Relaxed structures: R-3m B6P(01-12) on P21/c Ba2TiO4(010)

2 cells of B6P(01-12) on 1 of Ba2TiO4(010), with [2-1-10] along [100]; the film is strained by +4.3% and −2.0% in the plane and −0.3% along its normal. The learned potential PET-MAD placed the film on the substrate, for up to three pairs of terminations. DFT then relaxed up to 6 Å on each side of the interface, with the rest of the substrate held and the rest of the film rigid, and the same atoms of each slab alone.

The interface (120 B, 20 Ba, 40 O, 20 P and 10 Ti atoms), relaxed in r2SCAN+rVV10:
210
Lattice="6.0955 0 0 -0.6258 10.4784 0 0 0 51.84" pbc="T T F"
O 0.385 10.224 6.601
Ba 1.242 2.204 6.676
Ba 1.255 6.391 7.791
O 2.533 4.056 7.854
O 4.889 5.83 8.005
O 5.377 2.823 8.096
Ti 0.965 9.762 8.214
O 2.451 8.732 8.445
Ti 4.248 4.24 8.52
O 2.009 0.936 8.914
Ba 4.633 0.496 9.143
O -0.347 9.038 9.255
O 1.385 5.982 10.24
Ba 4.061 7.257 10.201
Ba 1.417 3.168 10.334
O 4.082 4.382 10.314
Ba 0.886 9.657 11.561
O 5.98 1.44 11.651
O 3.537 9.712 11.698
Ti 1.098 6.106 12.009
O 3.047 1.958 12.116
O -0.314 7.197 12.353
Ti 4.459 0.866 12.461
O 0.792 4.468 12.765
O 2.63 6.692 12.807
Ba 4.205 4.447 12.943
Ba 1.254 2.08 14.145
O 0.733 9.768 14.065
O 4.737 0.71 14.231
Ba 4.216 8.399 14.151
Ba 1.265 6.032 15.353
O 2.839 3.786 15.489
O 4.678 6.011 15.531
Ti 1.011 9.612 15.835
O 5.784 3.281 15.943
O 2.423 8.521 16.18
Ti 4.372 4.373 16.288
O 1.943 0.772 16.592
O -0.521 9.025 16.634
Ba 4.626 0.793 16.77
O 1.376 5.949 17.892
Ba 1.481 3.159 17.971
Ba 3.989 7.319 17.978
O 4.094 4.529 18.058
Ba 0.844 9.686 19.18
O 5.991 1.453 19.316
O 3.527 9.707 19.357
Ti 1.098 6.106 19.662
O 3.047 1.958 19.77
O -0.325 7.174 20.044
Ti 4.465 0.881 20.105
O 0.803 4.47 20.421
O 2.633 6.65 20.471
Ba 4.235 4.386 20.598
Ba 4.102 8.449 21.738
O 0.717 9.768 21.692
O 4.731 0.773 21.866
Ba 1.331 2.013 21.86
O 2.957 3.827 23.039
Ba 1.19 5.747 22.961
O 5.734 3.478 23.397
Ti 0.911 9.54 23.468
O 4.651 6.038 23.554
O 2.038 8.101 23.684
O 2.18 0.62 24.066
Ti 4.333 4.326 24.067
O 5.286 9.328 24.092
Ba 4.657 1.139 24.406
Ba 3.904 7.684 25.296
O 4.145 3.833 25.912
B 3.491 4.22 27.088
B 2.488 5.657 27.098
B 2.81 0.373 27.226
B 1.775 4.259 27.317
B 1.439 9.442 27.391
B 3.028 9.522 27.373
P 5.874 1.512 27.61
P 5.608 6.728 27.696
B 3.977 5.718 28.045
B 1.337 0.421 28.116
B 4.303 0.495 28.098
B 1.106 5.651 28.139
B 2.639 3.123 28.384
B 2.312 8.333 28.492
B 2.774 1.435 28.586
B 2.488 6.629 28.598
B 4.047 4.112 28.821
B 1.171 4.078 28.906
B 3.733 9.351 28.924
B 0.823 9.306 28.97
P 5.685 3.08 29.193
P 5.359 8.299 29.246
B 1.896 0.325 29.832
B 3.784 0.358 29.812
B 1.587 5.551 29.84
B 3.497 5.572 29.772
B 2.622 4.073 29.907
B 2.282 9.334 29.97
B 5.783 2.282 30.938
B 5.471 7.507 30.962
B 0.697 0.801 31.057
B 4.906 0.772 31.065
B 0.4 6.026 31.061
B 4.594 5.995 31.054
P 2.704 3.235 31.635
P 2.389 8.475 31.668
B 4.379 2.227 32
B 1.094 2.276 31.995
B 0.781 7.515 31.995
B 4.066 7.466 32
B 5.579 4.947 32.282
B 5.267 10.186 32.282
B 5.743 3.226 32.481
B 5.43 8.465 32.481
B 1.159 0.707 32.765
B 4.447 0.655 32.77
B 0.846 5.946 32.765
B 4.134 5.894 32.77
P 2.522 4.944 33.107
P 2.209 10.183 33.107
B 4.835 2.142 33.71
B 0.637 2.166 33.699
B 0.325 7.405 33.699
B 4.522 7.381 33.71
B 5.842 0.661 33.82
B 5.529 5.901 33.82
B 2.636 4.098 34.822
B 2.323 9.338 34.822
B 1.742 2.598 34.944
B 3.644 2.619 34.934
B 1.429 7.837 34.944
B 3.331 7.858 34.934
P 5.643 5.056 35.534
P 5.33 10.295 35.534
B 1.222 4.055 35.878
B 4.032 4.105 35.873
B 0.909 9.294 35.878
B 3.719 9.344 35.873
B 2.735 1.536 36.16
B 2.422 6.775 36.16
B 2.586 5.054 36.359
B 2.273 10.294 36.359
B 1.29 2.484 36.648
B 4.098 2.535 36.643
B 0.977 7.723 36.648
B 3.785 7.775 36.643
P 5.774 1.533 36.985
P 5.461 6.773 36.985
B 1.678 3.97 37.588
B 3.576 3.995 37.577
B 1.365 9.21 37.588
B 3.263 9.234 37.577
B 2.685 2.49 37.698
B 2.372 7.729 37.698
B 5.888 0.688 38.7
B 5.575 5.927 38.7
B 0.487 4.448 38.812
B 4.68 4.426 38.822
B 0.174 9.687 38.812
B 4.367 9.665 38.822
P 2.799 1.646 39.412
P 2.486 6.885 39.412
B 4.474 0.645 39.756
B 1.188 0.694 39.751
B 0.875 5.933 39.751
B 4.161 5.884 39.756
B 5.674 3.365 40.038
B 5.361 8.604 40.038
B 5.838 1.644 40.237
B 5.525 6.883 40.237
B 4.228 4.313 40.525
B 0.941 4.364 40.521
B 0.628 9.603 40.521
B 3.916 9.552 40.525
P 2.618 3.356 40.858
P 2.305 8.595 40.858
B 0.733 0.584 41.451
B 4.917 0.554 41.461
B 0.42 5.823 41.451
B 4.604 5.794 41.461
B 5.631 4.325 41.561
B 5.318 9.564 41.561
B 2.718 2.501 42.572
B 2.405 7.74 42.572
B 1.829 0.997 42.709
B 3.733 1.018 42.688
B 1.517 6.236 42.709
B 3.42 6.257 42.688
P 5.739 3.524 43.285
P 5.426 8.763 43.285
B 1.262 2.479 43.609
B 4.182 2.506 43.574
B 0.949 7.719 43.609
B 3.869 7.745 43.574
B 2.526 5.157 43.908
B 2.213 10.397 43.908
B 2.688 3.475 44.071
B 2.375 8.714 44.071
B 1.308 0.856 44.417
B 4.282 0.901 44.396
B 0.995 6.095 44.417
B 3.969 6.141 44.396
P 5.544 5.06 44.903
P 5.231 10.299 44.903
B 1.949 2.314 45.164
B 3.568 2.361 45.156
B 1.636 7.553 45.164
B 3.255 7.6 45.156
B 2.796 0.948 45.273
B 2.483 6.187 45.273

The strained slab of R-3m B6P(01-12) alone (120 B and 20 P atoms), relaxed in r2SCAN+rVV10:
140
Lattice="6.0955 0 0 -0.6258 10.4784 0 0 0 32" pbc="T T F"
B 2.842 0.381 6.945
B 2.529 5.62 6.945
B 1.774 4.226 7.093
B 3.365 4.275 7.079
B 1.462 9.465 7.093
B 3.052 9.514 7.079
P 5.875 1.545 7.323
P 5.562 6.784 7.324
B 1.361 0.442 7.836
B 4.322 0.493 7.812
B 1.048 5.681 7.836
B 4.009 5.732 7.812
B 2.633 3.113 8.197
B 2.32 8.352 8.197
B 2.798 1.423 8.335
B 2.485 6.662 8.335
B 4.059 4.114 8.641
B 3.747 9.354 8.641
B 1.144 4.078 8.674
B 0.831 9.318 8.674
P 5.682 3.059 8.954
P 5.369 8.299 8.955
B 3.803 0.353 9.537
B 3.49 5.592 9.537
B 1.9 0.327 9.56
B 1.587 5.566 9.56
B 2.602 4.095 9.688
B 2.29 9.334 9.688
B 5.788 2.281 10.691
B 5.475 7.52 10.691
B 0.708 0.802 10.795
B 4.908 0.771 10.804
B 0.395 6.041 10.795
B 4.595 6.011 10.804
P 2.704 3.244 11.396
P 2.391 8.484 11.396
B 4.382 2.233 11.742
B 1.097 2.283 11.737
B 0.784 7.522 11.737
B 4.069 7.472 11.742
B 5.583 4.953 12.023
B 5.27 10.192 12.023
B 5.747 3.232 12.222
B 5.434 8.471 12.222
B 1.162 0.713 12.506
B 4.45 0.662 12.511
B 4.137 5.901 12.511
B 0.849 5.952 12.506
P 2.525 4.95 12.848
P 2.212 10.19 12.848
B 0.641 2.172 13.44
B 0.328 7.412 13.44
B 4.838 2.148 13.451
B 4.525 7.387 13.451
B 5.845 0.668 13.561
B 5.532 5.907 13.561
B 2.64 4.105 14.564
B 2.327 9.344 14.564
B 1.745 2.604 14.685
B 3.647 2.625 14.675
B 1.432 7.843 14.685
B 3.334 7.864 14.675
P 5.646 5.062 15.276
P 5.333 10.302 15.276
B 1.226 4.061 15.62
B 4.035 4.111 15.615
B 0.913 9.301 15.62
B 3.723 9.35 15.615
B 2.739 1.542 15.901
B 2.426 6.782 15.901
B 2.59 5.061 16.1
B 2.277 10.3 16.1
B 1.293 2.49 16.389
B 4.101 2.542 16.384
B 0.98 7.729 16.389
B 3.788 7.781 16.384
P 5.777 1.54 16.726
P 5.464 6.779 16.726
B 1.681 3.977 17.329
B 3.579 4.001 17.318
B 1.368 9.216 17.329
B 3.266 9.24 17.318
B 2.688 2.496 17.439
B 2.375 7.735 17.439
B 5.891 0.694 18.442
B 5.578 5.933 18.442
B 4.684 4.432 18.563
B 0.49 4.454 18.553
B 0.177 9.693 18.553
B 4.371 9.672 18.563
P 2.802 1.652 19.154
P 2.489 6.891 19.154
B 1.191 0.701 19.492
B 4.477 0.651 19.497
B 0.878 5.94 19.492
B 4.164 5.89 19.497
B 5.677 3.371 19.779
B 5.364 8.61 19.779
B 5.841 1.65 19.978
B 5.528 6.889 19.978
B 4.232 4.319 20.267
B 0.944 4.37 20.262
B 0.631 9.61 20.262
B 3.919 9.558 20.267
P 2.621 3.362 20.599
P 2.308 8.602 20.599
B 0.736 0.59 21.192
B 4.921 0.561 21.202
B 0.423 5.829 21.192
B 4.608 5.8 21.202
B 5.634 4.331 21.302
B 5.321 9.57 21.302
B 2.721 2.507 22.313
B 2.408 7.746 22.313
B 3.736 1.024 22.429
B 3.423 6.263 22.429
B 1.833 1.003 22.45
B 1.52 6.242 22.45
P 5.742 3.53 23.026
P 5.429 8.769 23.026
B 4.185 2.512 23.316
B 3.872 7.752 23.316
B 1.265 2.486 23.35
B 0.952 7.725 23.35
B 2.53 5.164 23.649
B 2.217 10.403 23.649
B 2.692 3.481 23.812
B 2.379 8.72 23.812
B 4.285 0.908 24.137
B 3.972 6.147 24.137
B 1.312 0.862 24.158
B 0.999 6.101 24.158
P 5.547 5.066 24.644
P 5.234 10.306 24.644
B 1.952 2.321 24.905
B 3.571 2.367 24.897
B 1.639 7.56 24.905
B 3.258 7.607 24.897
B 2.799 0.954 25.015
B 2.486 6.194 25.015
